Relaxed structures from a DFT study of the Σ29 (730)[001] symmetric tilt grain boundary in fcc Al

They can include metastable forms and reference structures, such as a clean host or a free molecule. Learned potentials proposed many of the starting structures, and made any amorphous part.

One form of the boundary (Al104), relaxed in r2SCAN:
104
Lattice="3.9947 0 0 0 15.2112 0 0 0 28.2983" pbc="T T T"
Al 1.997 12.336 0.125
Al 0 1.568 0.394
Al 1.997 6.038 0.669
Al 0 10.481 0.938
Al 1.997 14.943 1.163
Al 0 4.19 1.453
Al 1.997 8.643 1.759
Al 0 13.113 1.948
Al 1.997 2.341 2.23
Al 0 6.815 2.538
Al 1.997 11.266 2.762
Al 0 0.514 3.005
Al 1.997 4.989 3.244
Al 0 9.413 3.6
Al 1.997 13.901 3.821
Al 0 3.108 4.068
Al 1.997 7.595 4.417
Al 0 12.085 4.537
Al 1.997 1.28 4.907
Al 0 5.755 5.172
Al 1.997 10.2 5.392
Al 0 14.706 5.62
Al 1.997 3.892 5.734
Al 0 8.345 6.363
Al 1.997 12.934 6.489
Al 0 1.917 6.918
Al 1.997 6.392 7.008
Al 0 11.028 6.995
Al 1.997 3.422 8.217
Al 0 13.998 8.205
Al 1.997 9.523 8.295
Al 0 5.329 8.724
Al 1.997 0.74 8.85
Al 0 11.498 9.479
Al 1.997 7.1 9.592
Al 0 2.594 9.82
Al 1.997 13.361 10.04
Al 0 8.886 10.305
Al 1.997 4.48 10.676
Al 0 15.201 10.796
Al 1.997 10.713 11.145
Al 0 6.295 11.392
Al 1.997 1.808 11.612
Al 0 12.595 11.969
Al 1.997 8.119 12.208
Al 0 3.66 12.451
Al 1.997 14.421 12.675
Al 0 9.946 12.982
Al 1.997 5.508 13.264
Al 0 1.037 13.453
Al 1.997 11.795 13.759
Al 0 7.338 14.049
Al 1.997 2.875 14.274
Al 0 13.643 14.543
Al 1.997 9.174 14.818
Al 0 4.73 15.087
Al 1.997 0.268 15.312
Al 0 11.022 15.603
Al 1.997 6.568 15.909
Al 0 2.098 16.098
Al 1.997 12.87 16.38
Al 0 8.396 16.687
Al 1.997 3.945 16.911
Al 0 14.697 17.154
Al 1.997 10.222 17.393
Al 0 5.798 17.749
Al 1.997 1.311 17.97
Al 0 12.104 18.217
Al 1.997 7.616 18.566
Al 0 3.126 18.686
Al 1.997 13.931 19.057
Al 0 9.456 19.321
Al 1.997 5.012 19.542
Al 0 0.505 19.769
Al 1.997 11.319 19.883
Al 0 6.866 20.512
Al 1.997 2.277 20.638
Al 0 4.184 21.144
Al 0 13.294 21.067
Al 1.997 8.819 21.157
Al 0 1.213 22.354
Al 1.997 5.688 22.444
Al 1.997 11.789 22.367
Al 0 9.883 22.873
Al 1.997 14.472 22.999
Al 0 3.713 23.628
Al 1.997 8.111 23.741
Al 0 12.617 23.969
Al 1.997 1.85 24.189
Al 0 6.325 24.454
Al 1.997 10.732 24.825
Al 0 0.01 24.945
Al 1.997 4.498 25.294
Al 0 8.916 25.541
Al 1.997 13.403 25.762
Al 0 2.616 26.118
Al 1.997 7.092 26.357
Al 0 11.551 26.6
Al 1.997 0.79 26.824
Al 0 5.265 27.131
Al 1.997 9.704 27.413
Al 0 14.174 27.602
Al 1.997 3.416 27.908
Al 0 7.873 28.198

One form of the boundary (Al102), relaxed in r2SCAN:
102
Lattice="3.9947 0 0 0 15.2112 0 0 0 27.714" pbc="T T T"
Al 0 10.769 0.07
Al 1.997 0 0.413
Al 0 4.442 0.756
Al 1.997 8.922 0.896
Al 0 13.396 1.134
Al 1.997 2.597 1.546
Al 0 7.058 1.734
Al 1.997 11.55 1.897
Al 0 0.786 2.298
Al 1.997 5.209 2.576
Al 0 9.691 2.7
Al 1.997 14.198 3.034
Al 0 3.391 3.392
Al 1.997 7.852 3.504
Al 0 12.363 3.672
Al 1.997 1.565 4.236
Al 0 5.984 4.402
Al 1.997 10.451 4.482
Al 0 14.987 4.944
Al 1.997 4.165 5.318
Al 0 8.613 5.382
Al 1.997 13.119 5.576
Al 0 2.336 6.027
Al 1.997 6.807 6.067
Al 0 11.219 6.092
Al 1.997 0.578 7.342
Al 0 4.964 7.342
Al 1.997 9.43 7.342
Al 0 13.727 7.342
Al 1.997 6.807 8.616
Al 0 11.219 8.592
Al 0 2.336 8.656
Al 1.997 13.119 9.107
Al 0 8.613 9.302
Al 1.997 4.165 9.366
Al 0 14.987 9.739
Al 1.997 10.451 10.201
Al 0 5.984 10.282
Al 1.997 1.565 10.447
Al 0 12.363 11.011
Al 1.997 7.852 11.179
Al 0 3.391 11.291
Al 1.997 14.198 11.65
Al 0 9.691 11.984
Al 1.997 5.209 12.107
Al 0 0.786 12.385
Al 1.997 11.55 12.787
Al 0 7.058 12.95
Al 1.997 2.597 13.138
Al 0 13.396 13.55
Al 1.997 8.922 13.787
Al 0 4.442 13.927
Al 1.997 0 14.27
Al 0 10.769 14.613
Al 1.997 6.289 14.753
Al 0 1.815 14.991
Al 1.997 12.614 15.403
Al 0 8.153 15.591
Al 1.997 3.662 15.754
Al 0 14.425 16.155
Al 1.997 10.003 16.433
Al 0 5.52 16.557
Al 1.997 1.013 16.891
Al 0 11.82 17.249
Al 1.997 7.359 17.361
Al 0 2.848 17.529
Al 1.997 13.646 18.093
Al 1.997 4.76 18.339
Al 0 9.227 18.259
Al 0 0.224 18.801
Al 0 6.599 19.239
Al 1.997 11.046 19.175
Al 1.997 2.092 19.433
Al 0 3.992 19.949
Al 1.997 8.405 19.924
Al 0 12.875 19.884
Al 0 1.484 21.199
Al 1.997 5.781 21.199
Al 0 10.247 21.199
Al 1.997 14.633 21.199
Al 0 3.992 22.449
Al 1.997 8.405 22.473
Al 0 12.875 22.513
Al 1.997 2.092 22.964
Al 0 6.599 23.159
Al 1.997 11.046 23.223
Al 0 0.224 23.596
Al 1.997 4.76 24.058
Al 0 9.227 24.139
Al 1.997 13.646 24.304
Al 0 2.848 24.868
Al 1.997 7.359 25.036
Al 0 11.82 25.148
Al 1.997 1.013 25.507
Al 0 5.52 25.841
Al 1.997 10.003 25.964
Al 0 14.425 26.242
Al 1.997 3.662 26.644
Al 0 8.153 26.807
Al 1.997 12.614 26.995
Al 0 1.815 27.407
Al 1.997 6.289 27.644

One form of the boundary (Al102), relaxed in r2SCAN:
102
Lattice="3.9947 0 0 0 15.2112 0 0 0 27.714" pbc="T T T"
Al 1.997 1.317 0.066
Al 0 5.791 0.304
Al 1.997 10.203 0.716
Al 0 14.664 0.903
Al 1.997 3.944 1.066
Al 0 8.392 1.468
Al 1.997 12.814 1.746
Al 0 2.086 1.87
Al 1.997 6.592 2.203
Al 0 10.997 2.562
Al 1.997 0.247 2.674
Al 0 4.757 2.842
Al 1.997 9.17 3.406
Al 0 13.59 3.572
Al 1.997 2.845 3.652
Al 0 7.381 4.114
Al 1.997 11.771 4.488
Al 0 1.007 4.552
Al 1.997 5.514 4.746
Al 0 9.942 5.197
Al 1.997 14.412 5.237
Al 0 3.614 5.262
Al 1.997 1.825 6.512
Al 0 6.121 6.512
Al 1.997 8.184 6.512
Al 0 12.569 6.512
Al 0 3.614 7.762
Al 0 9.942 7.826
Al 1.997 14.412 7.786
Al 1.997 5.514 8.277
Al 0 1.007 8.472
Al 1.997 11.771 8.535
Al 0 7.381 8.909
Al 1.997 2.845 9.371
Al 0 13.59 9.451
Al 1.997 9.17 9.617
Al 0 4.757 10.181
Al 1.997 0.247 10.349
Al 0 10.997 10.461
Al 1.997 6.592 10.82
Al 0 2.086 11.153
Al 1.997 12.814 11.277
Al 0 8.392 11.555
Al 1.997 3.944 11.957
Al 0 14.664 12.12
Al 1.997 10.203 12.308
Al 0 5.791 12.72
Al 1.997 1.317 12.957
Al 0 12.048 13.097
Al 1.997 7.606 13.44
Al 0 3.164 13.783
Al 1.997 13.895 13.923
Al 0 9.42 14.161
Al 1.997 5.009 14.573
Al 0 0.548 14.76
Al 1.997 11.267 14.923
Al 0 6.819 15.325
Al 1.997 2.397 15.603
Al 0 13.125 15.727
Al 1.997 8.619 16.06
Al 0 4.215 16.419
Al 1.997 14.965 16.531
Al 0 10.454 16.699
Al 1.997 6.041 17.263
Al 0 1.621 17.429
Al 1.997 12.366 17.509
Al 0 7.83 17.971
Al 1.997 3.441 18.345
Al 0 14.204 18.408
Al 1.997 9.697 18.603
Al 1.997 0.799 19.094
Al 0 5.27 19.054
Al 0 11.597 19.119
Al 0 2.642 20.369
Al 1.997 7.027 20.369
Al 0 9.09 20.369
Al 1.997 13.387 20.369
Al 1.997 0.799 21.643
Al 0 11.597 21.618
Al 0 5.27 21.683
Al 1.997 9.697 22.134
Al 0 14.204 22.329
Al 1.997 3.441 22.392
Al 0 7.83 22.766
Al 1.997 12.366 23.228
Al 0 1.621 23.308
Al 1.997 6.041 23.474
Al 0 10.454 24.038
Al 1.997 14.965 24.206
Al 0 4.215 24.318
Al 1.997 8.619 24.677
Al 0 13.125 25.01
Al 1.997 2.397 25.134
Al 0 6.819 25.412
Al 1.997 11.267 25.814
Al 0 0.548 25.977
Al 1.997 5.009 26.165
Al 0 9.42 26.577
Al 1.997 13.895 26.814
Al 0 3.164 26.954
Al 1.997 7.606 27.297
Al 0 12.048 27.64

One form of the boundary (Al206), relaxed in r2SCAN:
206
Lattice="7.9893 0 0 0 15.2112 0 0 0 27.9452" pbc="T T T"
Al 1.994 13.419 0.018
Al 5.995 13.419 0.018
Al 0 2.631 0.411
Al 3.995 2.636 0.364
Al 2.001 7.097 0.586
Al 5.988 7.097 0.586
Al 0 11.582 0.783
Al 3.995 11.571 0.788
Al 1.975 0.81 1.154
Al 6.014 0.81 1.154
Al 3.995 5.244 1.426
Al 0 5.274 1.365
Al 1.997 9.72 1.583
Al 5.992 9.72 1.583
Al 0 14.237 1.939
Al 3.995 14.202 1.904
Al 2.001 3.419 2.244
Al 5.989 3.419 2.244
Al 0 7.883 2.383
Al 3.995 7.888 2.378
Al 1.992 12.38 2.568
Al 5.997 12.38 2.568
Al 3.995 1.569 2.938
Al 0 1.623 3.214
Al 2.005 6.043 3.254
Al 5.985 6.043 3.254
Al 0 10.481 3.375
Al 3.995 10.475 3.38
Al 2.017 14.996 3.816
Al 5.972 14.996 3.816
Al 0 4.296 3.968
Al 3.995 4.239 4.135
Al 1.992 8.639 4.271
Al 5.997 8.639 4.271
Al 3.995 13.129 4.468
Al 0 13.159 4.492
Al 2.293 2.271 4.944
Al 5.697 2.271 4.944
Al 0 6.835 4.973
Al 3.995 6.847 4.971
Al 1.99 11.231 5.005
Al 5.999 11.231 5.005
Al 0 2.958 6.153
Al 2.035 4.987 6.247
Al 5.954 4.987 6.247
Al 0 9.411 6.27
Al 3.995 9.424 6.263
Al 2.014 13.713 6.264
Al 5.975 13.713 6.264
Al 3.995 0.515 6.577
Al 0 0.342 6.748
Al 0 6.763 7.542
Al 3.995 6.795 7.544
Al 2.004 11.191 7.519
Al 5.986 11.191 7.519
Al 2.092 2.313 7.678
Al 5.897 2.313 7.678
Al 0 13.043 8.084
Al 3.995 13.095 8.068
Al 1.992 8.584 8.239
Al 5.997 8.584 8.239
Al 3.995 4.173 8.359
Al 0 4.18 8.492
Al 2.004 14.937 8.738
Al 5.985 14.937 8.738
Al 0 10.41 9.142
Al 3.995 10.421 9.141
Al 2.001 5.971 9.251
Al 5.988 5.971 9.251
Al 0 1.534 9.468
Al 3.995 1.522 9.511
Al 1.997 12.319 9.966
Al 5.993 12.319 9.966
Al 0 7.812 10.129
Al 3.995 7.826 10.136
Al 2.004 3.368 10.297
Al 5.986 3.368 10.297
Al 3.995 14.146 10.644
Al 0 14.152 10.637
Al 1.996 9.654 10.935
Al 5.993 9.654 10.935
Al 0 5.199 11.133
Al 3.995 5.185 11.089
Al 1.992 0.753 11.377
Al 5.997 0.753 11.377
Al 3.995 11.505 11.735
Al 0 11.511 11.75
Al 2 7.031 11.923
Al 5.989 7.031 11.923
Al 0 2.573 12.142
Al 3.995 2.572 12.152
Al 1.993 13.359 12.518
Al 5.997 13.359 12.518
Al 0 8.881 12.734
Al 3.995 8.889 12.751
Al 2.001 4.418 12.929
Al 5.989 4.418 12.929
Al 0 15.183 13.261
Al 3.995 15.181 13.262
Al 2.001 10.736 13.569
Al 5.988 10.736 13.569
Al 0 6.263 13.747
Al 3.995 6.26 13.736
Al 1.994 1.792 13.991
Al 5.995 1.792 13.991
Al 3.995 12.575 14.336
Al 0 12.58 14.383
Al 2.001 8.114 14.558
Al 5.988 8.114 14.558
Al 0 3.629 14.756
Al 3.995 3.64 14.761
Al 1.975 14.401 15.126
Al 6.014 14.401 15.126
Al 0 9.938 15.338
Al 3.995 9.968 15.399
Al 1.997 5.491 15.556
Al 5.992 5.491 15.556
Al 0 0.974 15.912
Al 3.995 1.01 15.876
Al 2.001 11.793 16.216
Al 5.989 11.793 16.216
Al 0 7.328 16.355
Al 3.995 7.323 16.351
Al 1.992 2.831 16.54
Al 5.997 2.831 16.54
Al 3.995 13.642 16.91
Al 2.005 9.168 17.227
Al 5.985 9.168 17.227
Al 0 13.588 17.186
Al 0 4.731 17.348
Al 3.995 4.736 17.353
Al 2.017 0.215 17.789
Al 5.972 0.215 17.789
Al 0 10.915 17.94
Al 3.995 10.972 18.108
Al 1.992 6.572 18.244
Al 5.997 6.572 18.244
Al 3.995 2.082 18.441
Al 0 2.053 18.465
Al 0 8.376 18.945
Al 3.995 8.365 18.944
Al 2.293 12.94 18.916
Al 5.697 12.94 18.916
Al 1.99 3.98 18.978
Al 5.999 3.98 18.978
Al 0 12.254 20.125
Al 2.014 1.499 20.237
Al 5.975 1.499 20.237
Al 0 5.8 20.242
Al 3.995 5.787 20.236
Al 2.035 10.224 20.22
Al 5.954 10.224 20.22
Al 3.995 14.696 20.55
Al 0 14.869 20.72
Al 2.004 4.02 21.491
Al 5.986 4.02 21.491
Al 0 8.448 21.515
Al 3.995 8.416 21.517
Al 2.092 12.898 21.651
Al 5.897 12.898 21.651
Al 3.995 2.116 22.041
Al 0 2.168 22.057
Al 1.992 6.627 22.212
Al 5.997 6.627 22.212
Al 3.995 11.038 22.332
Al 0 11.031 22.465
Al 2.004 0.274 22.71
Al 5.985 0.274 22.71
Al 0 4.801 23.114
Al 3.995 4.791 23.114
Al 2.001 9.24 23.223
Al 5.988 9.24 23.223
Al 0 13.677 23.44
Al 3.995 13.689 23.483
Al 1.997 2.893 23.938
Al 5.993 2.893 23.938
Al 0 7.399 24.101
Al 3.995 7.385 24.109
Al 2.004 11.843 24.27
Al 5.986 11.843 24.27
Al 0 1.06 24.61
Al 3.995 1.065 24.616
Al 1.996 5.557 24.908
Al 5.993 5.557 24.908
Al 0 10.012 25.106
Al 3.995 10.026 25.062
Al 1.992 14.458 25.35
Al 5.997 14.458 25.35
Al 0 3.7 25.723
Al 3.995 3.706 25.708
Al 2 8.18 25.896
Al 5.989 8.18 25.896
Al 0 12.638 26.115
Al 3.995 12.639 26.125
Al 1.993 1.852 26.49
Al 5.997 1.852 26.49
Al 0 6.33 26.706
Al 3.995 6.322 26.723
Al 2.001 10.793 26.902
Al 5.989 10.793 26.902
Al 0 0.028 27.234
Al 3.995 0.03 27.234
Al 2.001 4.475 27.542
Al 5.988 4.475 27.542
Al 0 8.948 27.72
Al 3.995 8.951 27.708

One form of the boundary (Al104), relaxed in r2SCAN:
104
Lattice="3.9947 0 0 0 15.2112 0 0 0 28.2984" pbc="T T T"
Al 1.997 13.113 0.092
Al 0 2.341 0.374
Al 1.997 6.815 0.682
Al 0 11.266 0.906
Al 1.997 0.514 1.149
Al 0 4.989 1.388
Al 1.997 9.413 1.744
Al 0 13.901 1.965
Al 1.997 3.108 2.211
Al 0 7.595 2.56
Al 1.997 12.085 2.681
Al 0 1.28 3.051
Al 1.997 5.755 3.316
Al 0 10.2 3.536
Al 1.997 14.706 3.764
Al 0 3.892 3.878
Al 1.997 8.345 4.507
Al 0 12.934 4.633
Al 1.997 1.917 5.061
Al 1.997 11.028 5.139
Al 0 6.392 5.152
Al 1.997 13.998 6.349
Al 0 3.422 6.361
Al 0 9.523 6.439
Al 1.997 5.329 6.867
Al 0 0.739 6.994
Al 1.997 11.498 7.623
Al 0 7.1 7.736
Al 1.997 2.594 7.964
Al 0 13.361 8.184
Al 1.997 8.886 8.449
Al 0 4.48 8.82
Al 1.997 15.201 8.94
Al 0 10.713 9.289
Al 1.997 6.295 9.536
Al 0 1.808 9.756
Al 1.997 12.595 10.113
Al 0 8.119 10.352
Al 1.997 3.66 10.595
Al 0 14.421 10.819
Al 1.997 9.946 11.126
Al 0 5.508 11.408
Al 1.997 1.037 11.597
Al 0 11.795 11.903
Al 1.997 7.338 12.193
Al 0 2.875 12.418
Al 1.997 13.643 12.687
Al 0 9.174 12.962
Al 1.997 4.73 13.231
Al 0 0.268 13.456
Al 1.997 11.022 13.747
Al 0 6.568 14.053
Al 1.997 2.098 14.242
Al 0 12.87 14.523
Al 1.997 8.396 14.831
Al 0 3.945 15.055
Al 1.997 14.697 15.298
Al 0 10.222 15.537
Al 1.997 5.798 15.893
Al 0 1.311 16.114
Al 1.997 12.104 16.361
Al 0 7.616 16.71
Al 1.997 3.126 16.83
Al 0 13.931 17.201
Al 1.997 9.456 17.465
Al 0 5.012 17.686
Al 1.997 0.505 17.913
Al 0 11.319 18.027
Al 1.997 6.866 18.656
Al 0 2.277 18.782
Al 1.997 13.294 19.211
Al 1.997 4.184 19.288
Al 0 8.819 19.301
Al 1.997 1.213 20.498
Al 0 11.789 20.511
Al 0 5.688 20.588
Al 1.997 9.883 21.017
Al 0 14.472 21.143
Al 1.997 3.713 21.772
Al 0 8.111 21.885
Al 1.997 12.617 22.113
Al 0 1.85 22.333
Al 1.997 6.325 22.598
Al 0 10.732 22.969
Al 1.997 0.01 23.089
Al 0 4.498 23.438
Al 1.997 8.916 23.685
Al 0 13.403 23.906
Al 1.997 2.616 24.262
Al 0 7.092 24.501
Al 1.997 11.551 24.744
Al 0 0.79 24.968
Al 1.997 5.265 25.275
Al 0 9.704 25.557
Al 1.997 14.174 25.746
Al 0 3.416 26.052
Al 1.997 7.874 26.342
Al 0 12.336 26.568
Al 1.997 1.568 26.836
Al 0 6.038 27.111
Al 1.997 10.481 27.38
Al 0 14.943 27.606
Al 1.997 4.19 27.896
Al 0 8.643 28.202

The cleaved cell (Al102), relaxed in r2SCAN:
102
Lattice="3.9947 0 0 0 15.2112 0 0 0 40.714" pbc="T T F"
Al 0.001 13.865 6.598
Al 0.001 5 7.076
Al 1.998 0.445 7.191
Al 0.001 11.325 7.607
Al 1.998 6.787 7.705
Al 0.001 2.361 7.918
Al 0.001 8.678 8.417
Al 1.998 13.092 8.365
Al 1.998 4.174 8.815
Al 0.001 14.947 9.121
Al 1.998 10.476 9.335
Al 0.001 6.042 9.615
Al 1.998 1.555 9.825
Al 0.001 12.308 10.207
Al 1.998 7.872 10.332
Al 0.001 3.37 10.624
Al 1.998 14.124 10.959
Al 0.001 9.67 11.178
Al 1.998 5.204 11.431
Al 0.001 0.757 11.707
Al 1.998 11.502 12.002
Al 0.001 7.079 12.211
Al 1.998 2.586 12.471
Al 0.001 13.354 12.815
Al 1.998 8.909 13.01
Al 0.001 4.441 13.246
Al 1.998 15.19 13.578
Al 0.001 10.755 13.848
Al 1.998 6.303 14.038
Al 0.001 1.812 14.306
Al 1.998 12.598 14.665
Al 0.001 8.163 14.862
Al 1.998 3.674 15.078
Al 0.001 14.423 15.438
Al 1.998 10.007 15.694
Al 0.001 5.538 15.864
Al 1.998 1.022 16.195
Al 0.001 11.826 16.511
Al 1.998 7.381 16.647
Al 0.001 2.866 16.84
Al 1.998 13.65 17.368
Al 0.001 9.247 17.53
Al 1.998 4.792 17.644
Al 0.001 0.235 18.09
Al 1.998 11.064 18.442
Al 0.001 6.623 18.539
Al 1.998 2.098 18.746
Al 1.998 8.437 19.214
Al 0.001 12.888 19.176
Al 0.001 4.016 19.257
Al 0.001 1.494 20.51
Al 1.998 5.793 20.491
Al 0.001 10.293 20.477
Al 1.998 14.658 20.451
Al 0.001 4.007 21.76
Al 1.998 8.445 21.774
Al 0.001 12.912 21.817
Al 1.998 2.108 22.263
Al 0.001 6.618 22.466
Al 1.998 11.075 22.548
Al 0.001 0.238 22.91
Al 1.998 4.771 23.368
Al 0.001 9.25 23.442
Al 1.998 13.664 23.628
Al 0.001 2.858 24.181
Al 1.998 7.374 24.338
Al 0.001 11.832 24.467
Al 1.998 1.012 24.8
Al 0.001 5.53 25.136
Al 1.998 10.012 25.277
Al 0.001 14.42 25.557
Al 1.998 3.665 25.947
Al 0.001 8.157 26.111
Al 1.998 12.606 26.321
Al 0.001 1.789 26.72
Al 1.998 6.284 26.942
Al 0.001 10.762 27.1
Al 1.998 15.169 27.452
Al 0.001 4.427 27.764
Al 1.998 8.914 27.914
Al 0.001 13.348 28.208
Al 1.998 2.566 28.535
Al 0.001 7.044 28.751
Al 1.998 11.521 28.959
Al 0.001 0.717 29.314
Al 1.998 5.209 29.585
Al 0.001 9.685 29.747
Al 1.998 14.134 30.111
Al 0.001 3.402 30.379
Al 1.998 7.854 30.528
Al 0.001 12.304 30.839
Al 1.998 1.545 31.152
Al 0.001 6.017 31.414
Al 1.998 10.488 31.564
Al 0.001 14.944 32.023
Al 1.998 4.2 32.321
Al 0.001 8.638 32.346
Al 1.998 13.064 32.717
Al 0.001 2.362 32.895
Al 1.998 6.871 33.127
Al 0.001 11.197 33.485
Al 1.998 9.413 34.116
